Relaxed surfaces of Pt8NbTi (P-3m1)

Miller indices refer to the conventional cell with roughly a = 5.6 Å, c = 22.9 Å. A slab's termination, or an adsorbate's site, needn't be the most stable one. Unless it was free, the lattice is the bulk crystal's, which may come from another functional.

A (0001) slab (4 Nb, 32 Pt and 4 Ti atoms), relaxed in RPBE:
40
Lattice="5.6425 0 0 -2.8212 4.8865 0 0 0 35.5473" pbc="T T F"
Pt 0 3.258 7.344
Pt 1.392 0.804 7.412
Pt 4.25 0.804 7.412
Pt 2.821 3.279 7.412
Nb 0 0 9.546
Pt 2.821 0.013 9.802
Pt 1.422 2.437 9.802
Pt 4.22 2.437 9.802
Pt 0 1.617 12.034
Ti 2.821 1.629 11.98
Pt -1.421 4.078 12.034
Pt 1.421 4.078 12.034
Nb 0 0 14.259
Pt 2.821 0.002 14.346
Pt 1.413 2.442 14.346
Pt 4.23 2.442 14.346
Ti 2.821 1.629 16.539
Pt 0 1.624 16.64
Pt -1.414 4.074 16.64
Pt 1.414 4.074 16.64
Pt 1.407 0.812 18.907
Pt 4.236 0.812 18.907
Pt 2.821 3.262 18.907
Ti 0 3.258 19.008
Pt -1.409 2.444 21.201
Pt 1.409 2.444 21.201
Pt 0 4.884 21.201
Nb 0 0 21.288
Pt 1.401 0.809 23.514
Pt 4.242 0.809 23.514
Pt 2.821 3.269 23.514
Ti 0 3.258 23.567
Pt -1.399 2.45 25.745
Pt 1.399 2.45 25.745
Pt 0 4.873 25.745
Nb 0 0 26.001
Pt 0 1.608 28.136
Pt -1.429 4.083 28.136
Pt 1.429 4.083 28.136
Pt 2.821 1.629 28.203

A (0001) slab with H added as an adsorbate (1 H, 4 Nb, 32 Pt and 4 Ti atoms), relaxed in RPBE with the first 32 atoms held:
41
Lattice="5.6425 0 0 -2.8212 4.8865 0 0 0 35.5473" pbc="T T F"
Pt 0 3.258 6.094
Pt 1.392 0.804 6.162
Pt 4.25 0.804 6.162
Pt 2.821 3.279 6.162
Nb 0 0 8.296
Pt 2.821 0.013 8.552
Pt 1.422 2.437 8.552
Pt 4.22 2.437 8.552
Ti 2.821 1.629 10.73
Pt 0 1.617 10.784
Pt -1.421 4.078 10.784
Pt 1.421 4.078 10.784
Nb 0 0 13.009
Pt 2.821 0.002 13.096
Pt 1.413 2.442 13.096
Pt 4.23 2.442 13.096
Ti 2.821 1.629 15.289
Pt 0 1.624 15.39
Pt -1.414 4.074 15.39
Pt 1.414 4.074 15.39
Pt 1.407 0.812 17.657
Pt 4.236 0.812 17.657
Pt 2.821 3.262 17.657
Ti 0 3.258 17.758
Nb 0 0 20.038
Pt -1.409 2.444 19.951
Pt 1.409 2.444 19.951
Pt 0 4.884 19.951
Pt 1.401 0.809 22.264
Pt 4.242 0.809 22.264
Ti 0 3.258 22.317
Pt 2.821 3.269 22.264
Pt 2.821 0 24.507
Pt -1.397 2.467 24.49
Pt 1.397 2.467 24.49
Nb 0.001 0.015 24.737
Pt 0 1.596 26.868
Pt -1.403 4.094 26.904
Pt 1.403 4.094 26.904
Pt 2.821 1.586 27.021
H 2.822 3.209 27.805

A (0001) slab with H added as an adsorbate (1 H, 4 Nb, 32 Pt and 4 Ti atoms), relaxed in RPBE with the first 32 atoms held:
41
Lattice="5.6425 0 0 -2.8212 4.8865 0 0 0 35.5473" pbc="T T F"
Pt 0 3.258 6.094
Pt 1.392 0.804 6.162
Pt 4.25 0.804 6.162
Pt 2.821 3.279 6.162
Nb 0 0 8.296
Pt 2.821 0.013 8.552
Pt 1.422 2.437 8.552
Pt 4.22 2.437 8.552
Ti 2.821 1.629 10.73
Pt 0 1.617 10.784
Pt -1.421 4.078 10.784
Pt 1.421 4.078 10.784
Nb 0 0 13.009
Pt 2.821 0.002 13.096
Pt 1.413 2.442 13.096
Pt 4.23 2.442 13.096
Ti 2.821 1.629 15.289
Pt 0 1.624 15.39
Pt -1.414 4.074 15.39
Pt 1.414 4.074 15.39
Pt 1.407 0.812 17.657
Pt 4.236 0.812 17.657
Pt 2.821 3.262 17.657
Ti 0 3.258 17.758
Nb 0 0 20.038
Pt -1.409 2.444 19.951
Pt 1.409 2.444 19.951
Pt 0 4.884 19.951
Pt 1.401 0.809 22.264
Pt 4.242 0.809 22.264
Ti 0 3.258 22.317
Pt 2.821 3.269 22.264
Pt -1.389 2.456 24.511
Pt 1.389 2.456 24.511
Pt 0 4.862 24.511
Nb 0 0 24.735
Pt 0 1.607 26.881
Pt -1.429 4.083 26.881
Pt 1.429 4.083 26.881
Pt 2.821 1.629 27.044
H 2.821 1.629 28.588

A (0001) slab with H added as an adsorbate (1 H, 4 Nb, 32 Pt and 4 Ti atoms), relaxed in RPBE with the first 32 atoms held:
41
Lattice="5.6425 0 0 -2.8212 4.8865 0 0 0 35.5473" pbc="T T F"
Pt 0 3.258 6.094
Pt 1.392 0.804 6.162
Pt 4.25 0.804 6.162
Pt 2.821 3.279 6.162
Nb 0 0 8.296
Pt 2.821 0.013 8.552
Pt 1.422 2.437 8.552
Pt 4.22 2.437 8.552
Ti 2.821 1.629 10.73
Pt 0 1.617 10.784
Pt -1.421 4.078 10.784
Pt 1.421 4.078 10.784
Nb 0 0 13.009
Pt 2.821 0.002 13.096
Pt 1.413 2.442 13.096
Pt 4.23 2.442 13.096
Ti 2.821 1.629 15.289
Pt 0 1.624 15.39
Pt -1.414 4.074 15.39
Pt 1.414 4.074 15.39
Pt 1.407 0.812 17.657
Pt 4.236 0.812 17.657
Pt 2.821 3.262 17.657
Ti 0 3.258 17.758
Nb 0 0 20.038
Pt -1.409 2.444 19.951
Pt 1.409 2.444 19.951
Pt 0 4.884 19.951
Pt 1.401 0.809 22.264
Pt 4.242 0.809 22.264
Ti 0 3.258 22.317
Pt 2.821 3.269 22.264
Pt 1.389 2.446 24.492
Pt -1.396 2.452 24.494
Pt -0.009 4.867 24.492
Nb 2.808 4.879 24.736
Pt 0.06 1.611 26.924
Pt -1.396 4.133 26.924
Pt 1.446 4.092 26.864
Pt 2.804 1.619 27.018
H 4.162 2.403 27.775

A (0001) slab with OH added as an adsorbate (1 H, 4 Nb, 1 O, 32 Pt and 4 Ti atoms), relaxed in RPBE with the first 32 atoms held:
42
Lattice="5.6425 0 0 -2.8212 4.8865 0 0 0 35.5473" pbc="T T F"
Pt 0 3.258 6.094
Pt 1.392 0.804 6.162
Pt 4.25 0.804 6.162
Pt 2.821 3.279 6.162
Nb 0 0 8.296
Pt 2.821 0.013 8.552
Pt 1.422 2.437 8.552
Pt 4.22 2.437 8.552
Ti 2.821 1.629 10.73
Pt 0 1.617 10.784
Pt -1.421 4.078 10.784
Pt 1.421 4.078 10.784
Nb 0 0 13.009
Pt 2.821 0.002 13.096
Pt 1.413 2.442 13.096
Pt 4.23 2.442 13.096
Ti 2.821 1.629 15.289
Pt 0 1.624 15.39
Pt -1.414 4.074 15.39
Pt 1.414 4.074 15.39
Pt 1.407 0.812 17.657
Pt 4.236 0.812 17.657
Pt 2.821 3.262 17.657
Ti 0 3.258 17.758
Nb 0 0 20.038
Pt -1.409 2.444 19.951
Pt 1.409 2.444 19.951
Pt 0 4.884 19.951
Pt 1.401 0.809 22.264
Pt 4.242 0.809 22.264
Ti 0 3.258 22.317
Pt 2.821 3.269 22.264
Pt -1.381 2.431 24.519
Pt 1.379 2.431 24.521
Pt 0 4.876 24.479
Nb -0.001 0.025 24.726
Pt -1.433 4.13 26.837
Pt 1.431 4.135 26.842
Pt 0.005 1.709 26.927
Pt 2.82 1.674 26.923
O -0.093 1.542 28.94
H 0.811 1.351 29.253

A (0001) slab with OH added as an adsorbate (1 H, 4 Nb, 1 O, 32 Pt and 4 Ti atoms), relaxed in RPBE with the first 32 atoms held:
42
Lattice="5.6425 0 0 -2.8212 4.8865 0 0 0 35.5473" pbc="T T F"
Pt 0 3.258 6.094
Pt 1.392 0.804 6.162
Pt 4.25 0.804 6.162
Pt 2.821 3.279 6.162
Nb 0 0 8.296
Pt 2.821 0.013 8.552
Pt 1.422 2.437 8.552
Pt 4.22 2.437 8.552
Ti 2.821 1.629 10.73
Pt 0 1.617 10.784
Pt -1.421 4.078 10.784
Pt 1.421 4.078 10.784
Nb 0 0 13.009
Pt 2.821 0.002 13.096
Pt 1.413 2.442 13.096
Pt 4.23 2.442 13.096
Ti 2.821 1.629 15.289
Pt 0 1.624 15.39
Pt -1.414 4.074 15.39
Pt 1.414 4.074 15.39
Pt 1.407 0.812 17.657
Pt 4.236 0.812 17.657
Pt 2.821 3.262 17.657
Ti 0 3.258 17.758
Nb 0 0 20.038
Pt -1.409 2.444 19.951
Pt 1.409 2.444 19.951
Pt 0 4.884 19.951
Pt 1.401 0.809 22.264
Pt 4.242 0.809 22.264
Ti 0 3.258 22.317
Pt 2.821 3.269 22.264
Pt -1.382 2.471 24.486
Pt 1.403 2.516 24.473
Pt 2.75 0.056 24.616
Nb 0.025 0.023 24.684
Pt 0.129 1.58 26.816
Pt 1.525 4.058 26.8
Pt -1.281 4.047 26.918
Pt 2.942 1.544 27.074
O 3.684 2.895 28.639
H 2.908 3.376 28.99
